Relaxed structures from a DFT study of V on Ti's site at the coherent twin boundary through the cations on (111) in TiN (Fm-3m)

They can include metastable forms and reference structures, such as a clean host or a free molecule. Learned potentials proposed many of the starting structures, and made any amorphous part.

A guest at one site (N126Ti125V, net moment 1.1 μB), relaxed in r2SCAN:
252
Lattice="8.9782 0 0 -4.4891 7.7754 0 0 0 34.3876" pbc="T T T"
Ti 0 3.472 1.141
Ti -1.482 6.039 1.141
Ti 1.482 6.039 1.141
Ti 1.492 0.861 1.161
Ti 4.489 0.866 1.157
Ti 7.486 0.861 1.161
Ti 2.995 3.455 1.157
Ti 5.984 3.455 1.157
Ti 4.489 6.053 1.161
N 0 1.728 2.368
N 2.992 1.727 2.371
N 5.986 1.727 2.371
N -1.498 4.318 2.373
N 1.498 4.318 2.373
N 4.489 4.321 2.371
N -2.993 6.911 2.368
N 0 6.914 2.373
N 2.993 6.911 2.368
V 0 0 3.605
Ti -1.489 2.581 3.58
Ti 1.489 2.581 3.58
Ti 4.489 2.592 3.588
Ti -2.999 5.196 3.58
Ti 0 5.184 3.583
Ti 2.999 5.196 3.58
Ti -1.51 7.774 3.58
Ti 1.51 7.774 3.58
N 1.503 0.868 4.824
N 4.489 0.863 4.819
N 7.475 0.868 4.824
N 0 3.455 4.819
N 2.992 3.456 4.819
N 5.986 3.456 4.819
N -1.497 6.048 4.819
N 1.497 6.048 4.819
N 4.489 6.04 4.824
Ti 0 1.723 6.03
Ti -1.497 4.319 6.037
Ti 1.497 4.319 6.037
Ti -2.997 6.914 6.03
Ti 0 6.912 6.037
Ti 2.997 6.914 6.03
Ti 2.997 1.731 6.054
Ti 5.981 1.731 6.054
Ti 4.489 4.314 6.054
N 0 0 7.226
N -1.495 2.59 7.226
N 1.495 2.59 7.226
N 4.489 2.592 7.231
N -2.993 5.186 7.226
N 0 5.184 7.226
N 2.993 5.186 7.226
N -1.498 7.775 7.226
N 1.499 7.775 7.226
Ti 1.495 0.863 8.521
Ti 4.489 0.861 8.523
Ti 7.483 0.863 8.521
Ti 0 3.456 8.522
Ti 2.99 3.457 8.523
Ti 5.988 3.457 8.523
Ti -1.496 6.047 8.522
Ti 1.496 6.047 8.522
Ti 4.489 6.049 8.521
N 0 0 9.816
N 2.992 0.001 9.816
N 5.986 0.001 9.816
N -1.497 2.591 9.816
N 1.497 2.591 9.816
N 4.489 2.592 9.818
N -2.994 5.184 9.816
N 0 5.184 9.816
N 2.994 5.184 9.816
Ti 0 1.728 11.005
Ti 2.993 1.728 11.007
Ti 5.985 1.728 11.007
Ti -1.496 4.32 11.007
Ti 1.496 4.32 11.007
Ti 4.489 4.319 11.007
Ti -2.992 6.911 11.005
Ti 0 6.911 11.007
Ti 2.992 6.911 11.005
N 1.496 0.864 12.226
N 4.489 0.864 12.226
N 7.482 0.864 12.226
N 0 3.456 12.226
N 2.993 3.456 12.226
N 5.986 3.456 12.226
N -1.497 6.048 12.226
N 1.497 6.048 12.226
N 4.489 6.047 12.226
Ti 0 0 13.464
Ti 2.993 0 13.464
Ti 5.985 0 13.464
Ti -1.496 2.592 13.464
Ti 1.496 2.592 13.464
Ti 4.489 2.592 13.464
Ti -2.993 5.184 13.464
Ti 0 5.184 13.464
Ti 2.993 5.184 13.464
N 0 1.728 14.679
N 2.993 1.728 14.679
N 5.986 1.728 14.679
N -1.496 4.32 14.679
N 1.496 4.32 14.679
N 4.489 4.32 14.679
N -2.993 6.911 14.679
N 0 6.911 14.679
N 2.993 6.911 14.679
Ti 1.496 0.864 15.895
Ti 4.489 0.864 15.896
Ti 7.482 0.864 15.895
Ti 0 3.456 15.896
Ti 2.993 3.456 15.896
Ti 5.985 3.456 15.896
Ti -1.496 6.047 15.896
Ti 1.496 6.047 15.896
Ti 4.489 6.048 15.895
N 0 0 17.121
N 2.993 0 17.12
N 5.986 0 17.12
N -1.496 2.592 17.12
N 1.496 2.592 17.12
N 4.489 2.592 17.121
N -2.993 5.184 17.12
N 0 5.184 17.12
N 2.993 5.184 17.12
Ti 0 1.728 18.345
Ti 2.993 1.728 18.346
Ti 5.985 1.728 18.346
Ti -1.496 4.32 18.346
Ti 1.496 4.32 18.346
Ti 4.489 4.32 18.346
Ti -2.993 6.911 18.345
Ti 0 6.911 18.346
Ti 2.993 6.911 18.345
N 1.496 0.864 19.562
N 4.489 0.864 19.562
N 7.482 0.864 19.562
N 0 3.456 19.562
N 2.993 3.456 19.562
N 5.985 3.456 19.562
N -1.496 6.048 19.562
N 1.496 6.048 19.562
N 4.489 6.048 19.562
Ti 0 0 20.776
Ti 2.993 0 20.776
Ti 5.985 0 20.776
Ti -1.496 2.592 20.776
Ti 1.496 2.592 20.776
Ti 4.489 2.592 20.777
Ti -2.993 5.184 20.776
Ti 0 5.184 20.776
Ti 2.993 5.184 20.776
N 0 1.728 22.015
N 2.993 1.728 22.015
N 5.986 1.728 22.015
N -1.496 4.32 22.015
N 1.496 4.32 22.015
N 4.489 4.32 22.015
N -2.993 6.911 22.015
N 0 6.911 22.015
N 2.993 6.911 22.015
Ti 1.496 0.864 23.236
Ti 4.489 0.864 23.236
Ti 7.482 0.864 23.236
Ti 0 3.456 23.236
Ti 2.993 3.456 23.236
Ti 5.986 3.456 23.236
Ti -1.496 6.047 23.236
Ti 1.496 6.047 23.236
Ti 4.489 6.048 23.236
N 0 0 24.424
N 2.993 0 24.424
N 5.986 0 24.424
N -1.496 2.592 24.424
N 1.496 2.592 24.424
N 4.489 2.592 24.425
N -2.993 5.184 24.424
N 0 5.184 24.424
N 2.993 5.184 24.424
Ti 0 1.728 25.718
Ti 2.993 1.728 25.718
Ti 5.985 1.728 25.718
Ti -1.497 4.32 25.718
Ti 1.497 4.32 25.718
Ti 4.489 4.32 25.718
Ti -2.993 6.911 25.718
Ti 0 6.912 25.718
Ti 2.993 6.911 25.718
N 0 0 27.012
N 2.992 0 27.013
N 5.986 0 27.013
N -1.496 2.591 27.013
N 1.496 2.591 27.013
N 4.489 2.592 27.014
N -2.993 5.184 27.013
N 0 5.184 27.014
N 2.993 5.184 27.013
Ti 1.496 0.864 28.203
Ti 4.489 0.863 28.204
Ti 7.482 0.864 28.203
Ti 0 3.456 28.202
Ti 2.992 3.456 28.204
Ti 5.987 3.456 28.204
Ti -1.496 6.047 28.202
Ti 1.496 6.047 28.202
Ti 4.489 6.048 28.203
N 0 1.729 29.422
N 2.993 1.728 29.422
N 5.985 1.728 29.422
N -1.497 4.319 29.423
N 1.497 4.319 29.423
N 4.489 4.319 29.422
N -2.992 6.911 29.422
N 0 6.912 29.423
N 2.992 6.911 29.422
Ti 0 0 30.663
Ti 2.992 0.001 30.661
Ti 5.986 0.001 30.661
Ti 1.497 2.59 30.661
Ti 4.489 2.592 30.66
Ti 7.481 2.59 30.661
Ti 0 5.184 30.654
Ti 2.994 5.184 30.661
Ti 5.984 5.184 30.661
N 1.497 0.864 31.876
N 4.489 0.862 31.875
N 7.481 0.864 31.876
N 0 3.456 31.875
N 2.991 3.457 31.875
N 5.987 3.457 31.875
N -1.496 6.048 31.875
N 1.496 6.048 31.875
N 4.489 6.047 31.876
Ti 0 1.724 33.091
Ti 2.994 1.728 33.091
Ti 5.985 1.728 33.091
Ti -1.496 4.32 33.096
Ti 1.496 4.32 33.096
Ti 4.489 4.319 33.091
Ti -2.996 6.913 33.091
Ti 0 6.911 33.096
Ti 2.996 6.913 33.091
N 0 0 34.318
N 2.99 0 34.319
N 5.988 0 34.319
N -1.496 2.59 34.319
N 1.496 2.59 34.319
N 4.489 2.592 34.316
N -2.994 5.185 34.319
N 0 5.184 34.309
N 2.994 5.185 34.319

A guest at one site (N126Ti125V, net moment 0.5 μB), relaxed in r2SCAN:
252
Lattice="8.9782 0 0 -4.4891 7.7754 0 0 0 34.3876" pbc="T T T"
Ti 1.496 6.048 1.147
Ti 1.496 0.864 1.151
Ti 4.489 0.864 1.155
Ti 7.482 0.864 1.155
Ti -0.001 3.456 1.155
Ti 2.993 3.456 1.155
Ti 5.985 3.456 1.153
Ti -1.497 6.047 1.155
Ti 4.489 6.047 1.155
N 0 1.728 2.371
N 2.993 1.728 2.371
N 5.985 1.727 2.371
N -1.496 4.32 2.371
N 1.496 4.32 2.37
N 4.488 4.32 2.371
N -2.993 6.912 2.371
N 0 6.911 2.37
N 2.993 6.911 2.37
Ti 0.003 0.002 3.588
Ti 2.99 0.002 3.588
Ti 1.496 2.589 3.588
Ti 4.491 2.593 3.586
Ti 7.48 2.593 3.586
Ti 0.002 5.185 3.587
Ti 2.991 5.185 3.587
Ti 5.985 5.181 3.586
Ti 1.496 7.773 3.587
N 1.496 0.864 4.825
N 4.488 0.865 4.824
N 7.483 0.865 4.824
N 0 3.454 4.824
N 2.993 3.454 4.824
N 5.985 3.456 4.826
N -1.497 6.048 4.824
N 1.496 6.048 4.826
N 4.49 6.048 4.824
Ti 0.003 1.726 6.044
Ti 2.99 1.726 6.044
Ti 5.985 1.727 6.042
Ti -1.495 4.32 6.042
Ti 1.496 4.327 6.036
Ti 4.488 4.32 6.042
Ti -2.993 6.914 6.044
Ti 0.006 6.908 6.036
Ti 2.987 6.908 6.036
N 0.011 0.006 7.239
N 2.982 0.006 7.239
N 5.985 0.002 7.231
N -1.492 2.589 7.233
N 1.496 2.579 7.239
N 4.485 2.589 7.233
N -2.993 5.189 7.233
N -0.002 5.183 7.231
N 2.994 5.183 7.231
V 1.496 0.864 8.524
Ti 4.475 0.862 8.524
Ti 7.496 0.862 8.524
Ti 0.008 3.445 8.524
Ti 2.985 3.445 8.524
Ti 5.985 3.456 8.524
Ti 1.496 6.048 8.524
Ti -1.502 6.06 8.524
Ti 4.495 6.06 8.524
N 0.011 0.006 9.809
N 2.982 0.006 9.809
N 5.985 0.002 9.817
N -1.492 2.589 9.815
N 1.496 2.579 9.809
N 4.485 2.589 9.815
N -2.993 5.189 9.815
N -0.002 5.183 9.817
N 2.994 5.183 9.817
Ti 0.003 1.726 11.005
Ti 2.99 1.726 11.005
Ti 5.985 1.727 11.007
Ti -1.495 4.32 11.007
Ti 1.496 4.327 11.012
Ti 4.488 4.32 11.007
Ti -2.993 6.914 11.005
Ti 0.006 6.908 11.012
Ti 2.987 6.908 11.012
N 1.496 0.864 12.223
N 4.488 0.865 12.225
N 7.483 0.865 12.225
N 0 3.454 12.225
N 2.993 3.454 12.225
N 5.985 3.456 12.223
N -1.497 6.048 12.225
N 1.496 6.048 12.223
N 4.49 6.048 12.225
Ti 0.003 0.002 13.461
Ti 2.99 0.002 13.461
Ti 1.496 2.589 13.461
Ti 4.491 2.593 13.463
Ti 7.48 2.593 13.463
Ti 0.002 5.185 13.461
Ti 2.991 5.185 13.461
Ti 5.985 5.181 13.463
Ti 1.496 7.773 13.461
N 0 1.728 14.678
N 2.993 1.728 14.678
N 5.985 1.727 14.678
N -1.496 4.32 14.678
N 1.496 4.32 14.678
N 4.488 4.32 14.678
N -2.993 6.912 14.678
N 0 6.911 14.678
N 2.993 6.911 14.678
Ti 1.496 0.864 15.897
Ti 4.489 0.864 15.894
Ti 7.482 0.864 15.894
Ti -0.001 3.456 15.894
Ti 2.993 3.456 15.894
Ti 5.985 3.456 15.896
Ti -1.497 6.047 15.894
Ti 1.496 6.048 15.902
Ti 4.489 6.047 15.894
N 0 0 17.119
N 2.993 0 17.119
N 5.985 0 17.119
N -1.496 2.592 17.119
N 1.496 2.592 17.119
N 4.489 2.592 17.119
N -2.993 5.184 17.119
N 0 5.183 17.119
N 2.993 5.183 17.119
Ti 0 1.728 18.344
Ti 2.993 1.728 18.344
Ti 5.985 1.727 18.344
Ti -1.495 4.32 18.344
Ti 1.496 4.319 18.344
Ti 4.488 4.32 18.344
Ti -2.993 6.911 18.344
Ti 0 6.912 18.344
Ti 2.993 6.912 18.344
N 1.496 0.864 19.562
N 4.489 0.864 19.562
N 7.482 0.864 19.562
N 0 3.456 19.562
N 2.993 3.456 19.562
N 5.985 3.456 19.561
N -1.497 6.048 19.562
N 1.496 6.048 19.561
N 4.489 6.048 19.562
Ti 0 0 20.776
Ti 2.993 0 20.776
Ti 5.985 0 20.777
Ti -1.496 2.592 20.776
Ti 1.496 2.592 20.776
Ti 4.489 2.592 20.776
Ti -2.993 5.184 20.776
Ti 0 5.183 20.777
Ti 2.993 5.183 20.777
N 0 1.728 22.014
N 2.993 1.728 22.014
N 5.985 1.728 22.014
N -1.496 4.32 22.014
N 1.496 4.319 22.014
N 4.489 4.32 22.014
N -2.993 6.911 22.014
N 0 6.912 22.014
N 2.993 6.912 22.014
Ti 1.496 0.864 23.234
Ti 4.489 0.864 23.235
Ti 7.482 0.864 23.235
Ti 0 3.456 23.235
Ti 2.993 3.456 23.235
Ti 5.985 3.456 23.234
Ti -1.496 6.047 23.235
Ti 1.496 6.048 23.234
Ti 4.489 6.047 23.235
N 0 0 24.424
N 2.993 0 24.424
N 5.985 0 24.424
N -1.496 2.592 24.424
N 1.496 2.592 24.424
N 4.489 2.592 24.424
N -2.993 5.184 24.424
N 0 5.184 24.424
N 2.993 5.184 24.424
Ti 0 1.728 25.718
Ti 2.993 1.728 25.718
Ti 5.985 1.728 25.718
Ti -1.496 4.32 25.718
Ti 1.496 4.32 25.718
Ti 4.489 4.32 25.718
Ti -2.993 6.912 25.718
Ti 0 6.911 25.718
Ti 2.993 6.911 25.718
N 0 0 27.012
N 2.993 0 27.012
N 5.985 0 27.012
N -1.496 2.592 27.012
N 1.496 2.592 27.012
N 4.489 2.592 27.012
N -2.993 5.184 27.012
N 0 5.184 27.012
N 2.993 5.184 27.012
Ti 1.496 0.864 28.202
Ti 4.489 0.864 28.201
Ti 7.482 0.864 28.201
Ti 0 3.456 28.201
Ti 2.993 3.456 28.201
Ti 5.985 3.456 28.202
Ti -1.496 6.047 28.201
Ti 1.496 6.048 28.202
Ti 4.489 6.047 28.201
N 0 1.728 29.422
N 2.993 1.728 29.422
N 5.985 1.728 29.422
N -1.496 4.32 29.422
N 1.496 4.319 29.422
N 4.489 4.32 29.422
N -2.993 6.911 29.422
N 0 6.912 29.422
N 2.993 6.912 29.422
Ti 0 0 30.66
Ti 2.993 0 30.66
Ti 5.985 0 30.659
Ti -1.496 2.592 30.66
Ti 1.496 2.592 30.66
Ti 4.489 2.592 30.66
Ti -2.993 5.184 30.66
Ti 0 5.183 30.659
Ti 2.993 5.183 30.659
N 1.496 0.864 31.874
N 4.489 0.864 31.875
N 7.482 0.864 31.875
N 0 3.456 31.875
N 2.993 3.456 31.875
N 5.985 3.456 31.875
N -1.497 6.048 31.875
N 1.496 6.048 31.875
N 4.489 6.048 31.875
Ti 0 1.728 33.092
Ti 2.993 1.728 33.092
Ti 5.985 1.727 33.093
Ti -1.495 4.32 33.093
Ti 1.496 4.319 33.092
Ti 4.488 4.32 33.093
Ti -2.993 6.911 33.092
Ti 0 6.912 33.092
Ti 2.993 6.912 33.092
N 0 0 34.317
N 2.993 0 34.317
N 5.985 0 34.317
N -1.496 2.592 34.317
N 1.496 2.592 34.317
N 4.489 2.592 34.317
N -2.993 5.184 34.317
N 0 5.183 34.317
N 2.993 5.183 34.317

A guest at one site (N126Ti125V, net moment 1.5 μB), relaxed in r2SCAN:
252
Lattice="8.9782 0 0 -4.4891 7.7754 0 0 0 34.3876" pbc="T T T"
Ti 1.498 0.865 1.154
Ti 4.488 0.865 1.154
Ti 7.482 0.86 1.155
Ti -0.003 3.457 1.151
Ti 2.993 3.454 1.154
Ti 5.988 3.457 1.151
Ti -1.496 6.044 1.151
Ti 1.5 6.05 1.155
Ti 4.486 6.05 1.155
N 0.002 1.73 2.372
N 2.993 1.728 2.372
N 5.983 1.73 2.372
N -1.496 4.32 2.374
N 1.495 4.316 2.372
N 4.49 4.316 2.372
N -2.99 6.912 2.372
N -0.003 6.912 2.372
N 2.993 6.911 2.369
Ti 2.993 0.007 3.595
Ti 1.502 2.589 3.595
Ti 4.483 2.589 3.595
Ti 7.482 2.59 3.587
Ti 0.002 5.185 3.587
Ti 2.993 5.194 3.572
Ti 5.984 5.185 3.587
Ti 1.505 7.77 3.572
Ti 4.48 7.77 3.572
N 1.481 0.855 4.81
N 4.505 0.855 4.81
N 7.482 0.865 4.824
N 0.001 3.455 4.825
N 2.993 3.474 4.81
N 5.984 3.455 4.825
N -1.496 6.049 4.825
N 1.495 6.047 4.824
N 4.49 6.047 4.824
Ti 0.02 1.73 6.049
V 2.993 1.728 5.982
Ti 5.966 1.73 6.049
Ti -1.496 4.32 6.048
Ti 1.504 4.302 6.049
Ti 4.481 4.302 6.049
Ti -2.981 6.927 6.049
Ti -0.012 6.927 6.049
Ti 2.993 6.911 6.035
N 0.003 0.001 7.232
N 2.993 0.004 7.23
N 5.983 0.001 7.232
N 1.5 2.59 7.23
N 4.485 2.59 7.23
N 7.482 2.586 7.227
N 0.005 5.186 7.227
N 2.993 5.181 7.232
N 5.981 5.186 7.227
Ti 1.503 0.868 8.52
Ti 4.483 0.868 8.52
Ti 7.482 0.861 8.521
Ti 2.993 3.449 8.52
Ti -0.008 3.46 8.534
Ti 5.993 3.46 8.534
Ti -1.496 6.038 8.534
Ti 1.499 6.049 8.521
Ti 4.486 6.049 8.521
N 0.001 0 9.82
N 5.985 0 9.82
N -1.496 2.593 9.818
N 1.493 2.594 9.816
N 4.492 2.594 9.816
N -2.991 5.183 9.818
N -0.001 5.183 9.818
N 2.993 5.183 9.82
N -1.496 7.772 9.816
Ti 0 1.727 10.999
Ti 2.993 1.728 11.007
Ti 5.985 1.727 10.999
Ti -1.496 4.32 11.018
Ti 1.497 4.319 10.999
Ti 4.489 4.319 10.999
Ti -2.993 6.912 10.999
Ti 0 6.912 10.999
Ti 2.993 6.911 11.012
N 1.496 0.864 12.226
N 4.49 0.864 12.226
N 7.482 0.865 12.226
N 0.001 3.455 12.226
N 2.993 3.456 12.226
N 5.984 3.455 12.226
N -1.496 6.049 12.226
N 1.496 6.047 12.226
N 4.49 6.047 12.226
Ti 0.002 0.001 13.465
Ti 5.984 0.001 13.465
Ti 1.494 2.593 13.465
Ti 4.491 2.593 13.465
Ti 7.482 2.588 13.467
Ti 0.003 5.185 13.467
Ti 2.993 5.182 13.465
Ti 5.982 5.185 13.467
Ti -1.496 7.773 13.465
N 0 1.728 14.68
N 2.993 1.728 14.677
N 5.985 1.728 14.68
N -1.496 4.32 14.678
N 1.496 4.319 14.68
N 4.489 4.319 14.68
N -2.992 6.912 14.68
N 0 6.912 14.68
N 2.993 6.911 14.677
Ti 1.496 0.864 15.894
Ti 4.489 0.864 15.894
Ti 7.482 0.864 15.894
Ti 0 3.456 15.896
Ti 2.993 3.456 15.894
Ti 5.985 3.456 15.896
Ti -1.496 6.048 15.896
Ti 1.496 6.047 15.894
Ti 4.489 6.047 15.894
N 0 0 17.121
N 2.993 0 17.12
N 5.986 0 17.121
N -1.496 2.592 17.12
N 1.497 2.592 17.12
N 4.489 2.592 17.12
N -2.993 5.183 17.12
N 0 5.183 17.12
N 2.993 5.184 17.121
Ti 0 1.728 18.346
Ti 2.993 1.728 18.346
Ti 5.985 1.728 18.346
Ti -1.496 4.32 18.346
Ti 1.496 4.32 18.346
Ti 4.489 4.32 18.346
Ti -2.993 6.911 18.346
Ti 0 6.911 18.346
Ti 2.993 6.911 18.347
N 1.496 0.864 19.562
N 4.489 0.864 19.562
N 7.482 0.864 19.562
N 0 3.456 19.562
N 2.993 3.456 19.562
N 5.986 3.456 19.562
N -1.496 6.047 19.562
N 1.496 6.048 19.562
N 4.489 6.048 19.562
Ti 0 0 20.776
Ti 2.993 0 20.776
Ti 5.986 0 20.776
Ti -1.496 2.592 20.776
Ti 1.497 2.592 20.776
Ti 4.489 2.592 20.776
Ti -2.993 5.184 20.776
Ti 0 5.184 20.776
Ti 2.993 5.184 20.776
N 0 1.728 22.015
N 2.993 1.728 22.015
N 5.986 1.728 22.015
N -1.496 4.32 22.015
N 1.496 4.32 22.015
N 4.489 4.32 22.015
N -2.993 6.911 22.015
N 0 6.911 22.015
N 2.993 6.911 22.015
Ti 1.496 0.864 23.235
Ti 4.489 0.864 23.235
Ti 7.482 0.864 23.235
Ti 0 3.456 23.235
Ti 2.993 3.456 23.235
Ti 5.986 3.456 23.235
Ti -1.496 6.047 23.235
Ti 1.497 6.048 23.235
Ti 4.489 6.048 23.235
N 0 0 24.424
N 2.993 0 24.424
N 5.986 0 24.424
N -1.496 2.592 24.424
N 1.496 2.592 24.424
N 4.489 2.592 24.424
N -2.993 5.184 24.424
N 0 5.184 24.424
N 2.993 5.184 24.424
Ti 0 1.728 25.718
Ti 2.993 1.728 25.718
Ti 5.985 1.728 25.718
Ti -1.496 4.32 25.719
Ti 1.496 4.319 25.718
Ti 4.489 4.319 25.718
Ti -2.992 6.912 25.718
Ti 0 6.912 25.718
Ti 2.993 6.911 25.718
N 0 0 27.013
N 2.993 0 27.013
N 5.985 0 27.013
N -1.496 2.592 27.013
N 1.497 2.592 27.013
N 4.489 2.592 27.013
N -2.993 5.184 27.013
N 0 5.184 27.013
N 2.993 5.183 27.013
Ti 1.496 0.864 28.203
Ti 4.489 0.864 28.203
Ti 7.482 0.864 28.201
Ti 0.001 3.455 28.201
Ti 2.993 3.456 28.203
Ti 5.985 3.455 28.201
Ti -1.496 6.049 28.201
Ti 1.496 6.048 28.201
Ti 4.489 6.048 28.201
N 0 1.728 29.422
N 2.993 1.728 29.421
N 5.986 1.728 29.422
N -1.496 4.32 29.422
N 1.496 4.32 29.422
N 4.49 4.32 29.422
N -2.992 6.911 29.422
N 0 6.911 29.422
N 2.993 6.911 29.422
Ti 0.001 0 30.659
Ti 2.993 0.001 30.66
Ti 5.985 0 30.659
Ti 1.497 2.591 30.66
Ti 4.488 2.591 30.66
Ti 7.482 2.59 30.662
Ti 0.002 5.185 30.662
Ti 2.993 5.183 30.659
Ti 5.984 5.185 30.662
N 1.495 0.863 31.875
N 4.49 0.863 31.875
N 7.482 0.864 31.875
N 0 3.456 31.874
N 2.993 3.457 31.875
N 5.986 3.456 31.874
N -1.496 6.047 31.874
N 1.496 6.047 31.875
N 4.489 6.047 31.875
Ti 0 1.73 33.092
Ti 2.993 1.728 33.091
Ti 5.985 1.73 33.092
Ti -1.496 4.32 33.09
Ti 1.494 4.318 33.092
Ti 4.491 4.318 33.092
Ti -2.991 6.911 33.092
Ti -0.002 6.911 33.092
Ti 2.993 6.911 33.085
N 0 0 34.314
N 2.993 0 34.317
N 5.985 0 34.314
N -1.496 2.591 34.316
N 1.496 2.592 34.317
N 4.489 2.592 34.317
N -2.994 5.184 34.316
N 0.001 5.184 34.316
N 2.993 5.183 34.314
